Relaxed surfaces of MoO3 (P4bm)

Miller indices refer to the conventional cell with roughly a = 11.9 Å, c = 4.0 Å. A slab's termination, or an adsorbate's site, needn't be the most stable one. Unless it was free, the lattice is the bulk crystal's, which may come from another functional.

A (110) slab (20 Mo and 60 O atoms), relaxed in r2SCAN+U with the first 28 atoms held:
80
Lattice="8.1438 0 0 0 16.9182 0 0 0 21.826" pbc="T T F"
O 4.059 2.883 8.34
O 8.131 2.883 8.34
O 4.059 5.576 8.34
O 8.131 5.576 8.34
O 4.059 11.401 8.282
O 8.131 11.401 8.282
O 4.059 13.977 8.282
O 8.131 13.977 8.282
O 0.048 0.631 9.628
O 4.12 0.631 9.628
Mo 0.318 4.23 9.628
O 2.018 4.23 9.628
Mo 4.39 4.23 9.628
O 6.09 4.23 9.628
O 0.048 7.828 9.628
O 4.12 7.828 9.628
Mo 0.318 12.689 9.628
O 2.018 12.689 9.628
Mo 4.39 12.689 9.628
O 6.09 12.689 9.628
O 4.059 2.883 10.916
O 8.131 2.883 10.916
O 4.059 5.576 10.916
O 8.131 5.576 10.916
O 4.059 11.401 10.974
O 8.131 11.401 10.974
O 4.059 13.977 10.974
O 8.131 13.977 10.974
O 4.103 9.957 4.72
O 8.024 12.152 5.548
O 0.159 15.296 5.488
O 3.971 15.347 5.646
O 0.132 6.373 5.749
O 4.034 12.371 5.659
O 4.479 1.405 5.865
O 2.578 3.332 5.951
Mo 4.381 10.573 6.256
O 6.123 10.592 6.408
Mo 0.251 13.89 6.391
O 1.889 10.64 6.467
O 1.946 13.663 6.537
O 6.189 13.91 6.466
Mo 4.438 13.966 6.483
Mo 0.197 10.69 6.652
Mo 3.292 2.086 6.833
O 8.033 8.897 6.762
O 7.049 0.468 7.101
O 3.925 8.897 7.087
O 1.883 0.856 7.268
Mo 0.319 7.057 7.26
O 2.036 7.18 7.487
O 6.076 7.298 7.711
Mo 0.177 1.115 7.988
Mo 4.37 7.382 8.01
Mo 4.299 1.036 11.237
Mo 0.191 7.424 11.269
O 6.004 1.133 11.532
O 1.878 7.306 11.599
O 2.043 1.136 11.699
O 6.155 7.276 11.733
Mo 0.295 1.23 11.884
Mo 4.4 7.194 11.923
O 8.074 9.048 12.248
O 3.935 8.98 12.286
O 4.038 16.334 12.264
O 7.981 16.341 12.277
Mo 4.135 10.902 12.655
Mo 0.018 14.468 12.67
Mo 4.349 14.62 12.94
O 5.796 10.736 12.994
Mo 0.265 10.751 12.993
O 2.04 10.761 13.048
O 1.656 14.612 13.083
O 6.126 14.59 13.089
O 3.954 12.63 13.22
O 7.995 12.686 13.191
O 0.077 1.87 13.412
O 4.181 6.541 13.444
O 3.865 14.895 14.52
O 7.992 10.418 14.58

A (110) slab with H added as an adsorbate (1 H, 20 Mo and 60 O atoms, net moment 1 μB), relaxed in r2SCAN+U with the first 26 atoms held:
81
Lattice="8.1438 0 0 0 16.9182 0 0 0 21.826" pbc="T T F"
O 4.103 9.957 4.733
O 0.159 15.296 5.501
O 8.024 12.152 5.56
O 4.034 12.371 5.672
O 3.971 15.347 5.659
O 0.132 6.373 5.762
O 4.479 1.405 5.877
O 2.578 3.332 5.964
Mo 4.381 10.573 6.268
O 6.123 10.592 6.421
Mo 0.251 13.89 6.404
O 1.889 10.64 6.48
O 1.946 13.663 6.55
O 6.189 13.91 6.479
Mo 4.438 13.966 6.496
Mo 0.197 10.69 6.664
Mo 3.292 2.086 6.846
O 8.033 8.897 6.775
O 7.049 0.468 7.114
O 3.925 8.897 7.1
O 1.883 0.856 7.28
Mo 0.319 7.057 7.272
O 2.036 7.18 7.499
O 6.076 7.298 7.724
Mo 0.177 1.115 8
Mo 4.37 7.382 8.022
O 8.083 2.892 8.221
O 4.017 5.534 8.211
O 0.019 11.427 8.234
O 4.054 2.882 8.347
O 4.278 11.465 8.343
O 8.113 14.071 8.287
O 4.148 14.162 8.343
O 8.055 5.556 8.359
O 0.201 8.003 9.518
Mo 4.455 12.722 9.543
O 2.171 12.848 9.47
O 0.072 0.49 9.63
O 1.94 4.241 9.623
Mo 4.33 4.27 9.614
O 3.931 0.388 9.729
O 6.031 4.25 9.656
Mo 0.238 4.272 9.713
O 4.227 7.89 9.652
Mo 0.484 12.914 9.744
O 6.148 12.815 9.778
O 8.037 2.873 10.823
O 0.183 11.483 10.771
O 3.996 5.552 10.856
O 3.9 2.926 10.971
O 8.12 5.609 11.026
O 4.316 14.424 10.975
Mo 0.406 7.47 11.139
O 3.907 11.855 11.144
O 0.429 14.13 11.091
Mo 4.178 1.126 11.216
O 5.9 1.135 11.406
O 2.116 7.308 11.394
O 6.07 7.254 11.623
O 1.916 1.126 11.653
Mo 0.169 1.14 11.769
Mo 4.372 7.141 11.901
O 7.821 16.283 12.1
O 0.018 8.829 12.243
O 6.164 10.666 12.161
O 3.96 8.958 12.356
Mo 4.472 10.713 12.515
Mo 4.323 14.952 12.633
Mo 0.223 10.796 12.722
O 3.875 16.716 12.657
O 1.915 10.814 12.829
Mo 7.849 14.52 12.894
O 7.885 12.715 13.109
O 8.006 1.811 13.275
O 4.22 6.428 13.407
O 6.006 14.681 13.366
O 3.195 14.052 13.488
O 4.389 11.345 14.071
O 0.696 14.967 14.155
O 7.711 10.351 14.45
H 7.479 11.094 15.019

A (110) slab with H added as an adsorbate (1 H, 20 Mo and 60 O atoms, net moment 1 μB), relaxed in r2SCAN+U with the first 26 atoms held:
81
Lattice="8.1438 0 0 0 16.9182 0 0 0 21.826" pbc="T T F"
O 4.103 9.957 4.733
O 0.159 15.296 5.501
O 8.024 12.152 5.56
O 4.034 12.371 5.672
O 3.971 15.347 5.659
O 0.132 6.373 5.762
O 4.479 1.405 5.877
O 2.578 3.332 5.964
Mo 4.381 10.573 6.268
O 6.123 10.592 6.421
Mo 0.251 13.89 6.404
O 1.889 10.64 6.48
O 1.946 13.663 6.55
O 6.189 13.91 6.479
Mo 4.438 13.966 6.496
Mo 0.197 10.69 6.664
Mo 3.292 2.086 6.846
O 8.033 8.897 6.775
O 7.049 0.468 7.114
O 3.925 8.897 7.1
O 1.883 0.856 7.28
Mo 0.319 7.057 7.272
O 2.036 7.18 7.499
O 6.076 7.298 7.724
Mo 0.177 1.115 8
Mo 4.37 7.382 8.022
O 8.06 2.855 8.192
O 3.98 5.573 8.157
O 0.032 11.433 8.243
O 4.051 2.823 8.348
O 8.074 5.523 8.345
O 4.117 14.148 8.341
O 8.11 14.08 8.283
O 4.254 11.455 8.375
O 0.144 7.961 9.498
O 2.137 12.847 9.55
O 1.953 4.198 9.618
Mo 4.346 4.272 9.591
Mo 4.435 12.722 9.558
O 3.681 0.377 9.703
O 0.089 0.495 9.688
Mo 0.251 4.289 9.708
O 6.04 4.301 9.662
O 4.242 7.914 9.655
O 6.133 12.849 9.752
Mo 0.437 12.904 9.756
O 7.992 2.866 10.771
O 0.088 11.547 10.803
O 0.008 5.557 11.034
O 3.921 5.622 10.953
O 4.316 14.485 10.966
O 5.932 1.004 11.105
Mo 4.198 1.114 11.126
O 3.93 2.891 11.054
Mo 0.244 7.471 11.138
O 0.348 14.19 11.118
O 3.961 11.904 11.201
O 1.917 7.364 11.491
Mo 0.09 1.062 11.603
O 6.211 7.18 11.564
O 1.799 1.119 11.69
Mo 4.478 7.099 11.853
O 8.005 8.928 12.201
O 4.008 8.969 12.202
O 7.815 16.371 12.201
O 6.144 10.765 12.47
Mo 4.403 10.703 12.579
Mo 4.345 15.013 12.617
O 3.92 16.792 12.646
O 1.869 10.75 12.687
Mo 0.168 10.667 12.906
Mo 7.855 14.413 12.905
H 7.574 2.924 13.144
O 7.912 12.658 13.141
O 7.698 1.968 13.155
O 6.032 14.687 13.338
O 4.334 6.58 13.443
O 3.221 14.113 13.474
O 0.725 14.95 14.113
O 4.088 11.182 14.156
O 8.106 10.366 14.541

A (110) slab with H added as an adsorbate (1 H, 20 Mo and 60 O atoms, net moment 1 μB), relaxed in r2SCAN+U with the first 26 atoms held:
81
Lattice="8.1438 0 0 0 16.9182 0 0 0 21.826" pbc="T T F"
O 4.103 9.957 4.733
O 0.159 15.296 5.501
O 8.024 12.152 5.56
O 4.034 12.371 5.672
O 3.971 15.347 5.659
O 0.132 6.373 5.762
O 4.479 1.405 5.877
O 2.578 3.332 5.964
Mo 4.381 10.573 6.268
O 6.123 10.592 6.421
Mo 0.251 13.89 6.404
O 1.889 10.64 6.48
O 1.946 13.663 6.55
O 6.189 13.91 6.479
Mo 4.438 13.966 6.496
Mo 0.197 10.69 6.664
Mo 3.292 2.086 6.846
O 8.033 8.897 6.775
O 7.049 0.468 7.114
O 3.925 8.897 7.1
O 1.883 0.856 7.28
Mo 0.319 7.057 7.272
O 2.036 7.18 7.499
O 6.076 7.298 7.724
Mo 0.177 1.115 8
Mo 4.37 7.382 8.022
O 8.058 2.889 8.205
O 4.004 5.544 8.202
O 0.027 11.415 8.237
O 4.071 2.894 8.342
O 8.043 5.536 8.334
O 0.024 14.069 8.299
O 4.071 14.148 8.322
O 4.309 11.463 8.363
O 0.156 7.958 9.47
Mo 4.477 12.743 9.543
O 0.079 0.502 9.633
O 1.942 4.203 9.575
Mo 4.297 4.273 9.614
O 2.168 12.683 9.598
O 3.95 0.418 9.741
Mo 0.241 4.273 9.688
O 5.995 4.299 9.691
O 4.222 7.882 9.66
O 6.165 12.963 9.664
Mo 0.472 12.917 9.777
O 8.011 2.876 10.807
O 3.889 5.59 10.842
O 8.065 11.576 10.8
O 4.23 14.436 10.919
O 3.886 2.958 10.972
O 0.02 5.597 10.986
Mo 0.262 7.51 11.125
O 0.503 14.175 11.094
Mo 4.148 1.145 11.239
O 4.209 11.86 11.209
O 5.863 1.171 11.47
O 1.947 7.443 11.507
O 6.125 7.108 11.6
O 1.938 1.169 11.662
Mo 0.184 1.188 11.778
Mo 4.409 7.12 11.861
O 7.868 8.965 12.058
O 7.826 16.342 12.079
O 4.123 8.96 12.244
O 1.924 10.696 12.248
Mo 3.646 10.703 12.55
Mo 4.316 14.936 12.587
O 3.85 16.691 12.649
Mo 8.017 10.789 12.834
Mo 7.898 14.573 12.877
O 6.04 10.885 13.013
O 7.953 12.783 13.123
O 8.031 1.851 13.288
O 6.015 14.684 13.263
O 4.19 6.474 13.387
O 3.23 14.007 13.473
H 5.865 11.465 13.765
O 3.745 11.205 14.152
O 0.696 15.06 14.16
O 0.348 10.396 14.377

A (110) slab with H added as an adsorbate (1 H, 20 Mo and 60 O atoms, net moment 1 μB), relaxed in r2SCAN+U with the first 26 atoms held:
81
Lattice="8.1438 0 0 0 16.9182 0 0 0 21.826" pbc="T T F"
O 4.103 9.957 4.733
O 0.159 15.296 5.501
O 8.024 12.152 5.56
O 4.034 12.371 5.672
O 3.971 15.347 5.659
O 0.132 6.373 5.762
O 4.479 1.405 5.877
O 2.578 3.332 5.964
Mo 4.381 10.573 6.268
O 6.123 10.592 6.421
Mo 0.251 13.89 6.404
O 1.889 10.64 6.48
O 1.946 13.663 6.55
O 6.189 13.91 6.479
Mo 4.438 13.966 6.496
Mo 0.197 10.69 6.664
Mo 3.292 2.086 6.846
O 8.033 8.897 6.775
O 7.049 0.468 7.114
O 3.925 8.897 7.1
O 1.883 0.856 7.28
Mo 0.319 7.057 7.272
O 2.036 7.18 7.499
O 6.076 7.298 7.724
Mo 0.177 1.115 8
Mo 4.37 7.382 8.022
O 8.107 2.899 8.223
O 4.01 5.536 8.224
O 0.021 11.414 8.238
O 8.118 14.055 8.285
O 4.125 14.159 8.337
O 4.033 2.883 8.353
O 8.052 5.555 8.355
O 4.28 11.46 8.352
O 0.209 8.005 9.499
Mo 4.439 12.729 9.542
O 2.171 12.796 9.515
O 0.066 0.507 9.634
O 6.04 4.216 9.616
Mo 4.34 4.264 9.616
O 3.926 0.403 9.748
Mo 0.226 4.278 9.711
O 1.929 4.277 9.666
O 4.236 7.896 9.651
Mo 0.475 12.902 9.767
O 6.13 12.857 9.766
O 8.008 2.888 10.828
O 0.096 11.516 10.788
O 4.09 5.561 10.869
O 4.261 14.442 10.944
O 3.89 2.945 10.972
O 8.06 5.63 11.018
Mo 0.423 7.465 11.113
O 0.439 14.154 11.095
Mo 4.136 1.135 11.242
O 3.967 11.867 11.182
O 2.126 7.211 11.324
O 5.853 1.145 11.47
O 1.911 1.17 11.662
O 6.066 7.369 11.681
Mo 0.16 1.171 11.789
Mo 4.366 7.158 11.906
O 7.817 16.327 12.1
O 0.176 8.874 12.206
O 3.819 8.954 12.347
O 6.092 10.549 12.279
Mo 4.357 10.69 12.563
Mo 4.268 14.938 12.61
O 3.801 16.694 12.658
Mo 8.088 10.742 12.877
O 1.92 11.072 12.894
Mo 7.82 14.535 12.865
O 7.804 12.742 13.061
O 8.008 1.844 13.295
H 2.059 11.942 13.299
O 5.96 14.718 13.309
O 4.21 6.455 13.416
O 3.161 13.985 13.453
O 4.292 11.298 14.125
O 0.649 14.955 14.15
O 7.78 10.417 14.474

A (110) slab with H added as an adsorbate (1 H, 20 Mo and 60 O atoms, net moment 1 μB), relaxed in r2SCAN+U with the first 26 atoms held:
81
Lattice="8.1438 0 0 0 16.9182 0 0 0 21.826" pbc="T T F"
O 4.103 9.957 4.733
O 0.159 15.296 5.501
O 8.024 12.152 5.56
O 4.034 12.371 5.672
O 3.971 15.347 5.659
O 0.132 6.373 5.762
O 4.479 1.405 5.877
O 2.578 3.332 5.964
Mo 4.381 10.573 6.268
O 6.123 10.592 6.421
Mo 0.251 13.89 6.404
O 1.889 10.64 6.48
O 1.946 13.663 6.55
O 6.189 13.91 6.479
Mo 4.438 13.966 6.496
Mo 0.197 10.69 6.664
Mo 3.292 2.086 6.846
O 8.033 8.897 6.775
O 7.049 0.468 7.114
O 3.925 8.897 7.1
O 1.883 0.856 7.28
Mo 0.319 7.057 7.272
O 2.036 7.18 7.499
O 6.076 7.298 7.724
Mo 0.177 1.115 8
Mo 4.37 7.382 8.022
O 8.051 2.888 8.207
O 4.004 5.544 8.198
O 0.029 11.414 8.239
O 4.077 2.896 8.338
O 8.043 5.539 8.338
O 0.018 14.07 8.297
O 4.08 14.145 8.326
O 4.302 11.457 8.361
O 0.16 7.964 9.474
Mo 4.481 12.734 9.541
O 0.082 0.502 9.633
O 1.94 4.19 9.568
Mo 4.295 4.274 9.614
O 2.169 12.701 9.587
O 3.939 0.415 9.739
Mo 0.241 4.27 9.688
O 5.992 4.311 9.701
O 4.22 7.882 9.66
O 6.171 12.934 9.663
Mo 0.473 12.919 9.774
O 8.005 2.879 10.81
O 3.864 5.588 10.835
O 8.09 11.57 10.804
O 4.289 14.439 10.927
O 3.887 2.956 10.97
O 0.037 5.6 10.987
Mo 0.271 7.511 11.126
O 0.495 14.177 11.09
Mo 4.145 1.142 11.237
O 4.176 11.86 11.201
O 5.861 1.168 11.461
O 1.956 7.463 11.51
O 6.115 7.084 11.59
O 1.936 1.172 11.665
Mo 0.181 1.187 11.779
Mo 4.403 7.114 11.857
O 7.845 8.947 12.071
O 7.826 16.342 12.078
O 4.151 8.959 12.255
O 1.922 10.656 12.255
Mo 3.646 10.694 12.55
Mo 4.344 14.939 12.594
O 3.852 16.688 12.649
Mo 8.015 10.781 12.828
Mo 7.912 14.572 12.88
O 6.038 10.921 12.982
O 7.969 12.784 13.119
O 8.024 1.849 13.289
O 6.036 14.691 13.295
O 4.181 6.462 13.38
O 3.251 13.996 13.457
H 5.873 11.545 13.702
O 3.744 11.202 14.15
O 0.73 15.06 14.148
O 0.327 10.403 14.38

A (110) slab (20 Mo and 60 O atoms), relaxed in r2SCAN+U with the first 26 atoms held:
80
Lattice="8.1438 0 0 0 16.9182 0 0 0 21.826" pbc="T T F"
O 4.103 9.957 4.733
O 0.159 15.296 5.501
O 8.024 12.152 5.56
O 4.034 12.371 5.672
O 3.971 15.347 5.659
O 0.132 6.373 5.762
O 4.479 1.405 5.877
O 2.578 3.332 5.964
Mo 4.381 10.573 6.268
O 6.123 10.592 6.421
Mo 0.251 13.89 6.404
O 1.889 10.64 6.48
O 1.946 13.663 6.55
O 6.189 13.91 6.479
Mo 4.438 13.966 6.496
Mo 0.197 10.69 6.664
Mo 3.292 2.086 6.846
O 8.033 8.897 6.775
O 7.049 0.468 7.114
O 3.925 8.897 7.1
O 1.883 0.856 7.28
Mo 0.319 7.057 7.272
O 2.036 7.18 7.499
O 6.076 7.298 7.724
Mo 0.177 1.115 8
Mo 4.37 7.382 8.022
O 8.084 2.897 8.217
O 4.013 5.539 8.21
O 0.018 11.415 8.237
O 4.049 2.891 8.349
O 8.118 14.06 8.282
O 4.131 14.153 8.338
O 8.048 5.553 8.351
O 4.293 11.455 8.358
O 0.184 7.984 9.5
O 2.18 12.791 9.494
O 0.072 0.5 9.632
O 1.94 4.249 9.622
Mo 4.321 4.273 9.619
Mo 4.45 12.723 9.551
O 3.94 0.405 9.738
Mo 0.238 4.269 9.701
O 6.021 4.256 9.661
O 4.225 7.889 9.656
Mo 0.486 12.897 9.751
O 6.141 12.857 9.771
O 8.037 2.884 10.82
O 0.115 11.514 10.774
O 3.985 5.581 10.852
O 3.897 2.946 10.978
O 8.107 5.618 11.009
O 4.276 14.442 10.956
Mo 0.344 7.48 11.13
O 0.465 14.15 11.082
Mo 4.179 1.139 11.227
O 3.971 11.868 11.185
O 5.902 1.159 11.417
O 2.04 7.329 11.422
O 6.114 7.264 11.62
O 1.923 1.141 11.656
Mo 0.175 1.15 11.779
Mo 4.405 7.154 11.885
O 7.831 16.304 12.112
O 8.11 8.925 12.179
O 3.959 8.952 12.327
O 6.137 10.69 12.408
Mo 4.41 10.724 12.592
Mo 4.328 14.956 12.617
O 1.906 10.807 12.737
O 3.885 16.725 12.659
Mo 0.193 10.751 12.868
Mo 7.87 14.507 12.854
O 7.89 12.695 13.046
O 8.018 1.835 13.278
O 6.022 14.664 13.31
O 4.244 6.446 13.391
O 3.219 14.052 13.489
O 4.189 11.312 14.146
O 0.717 14.93 14.121
O 8.045 10.425 14.485
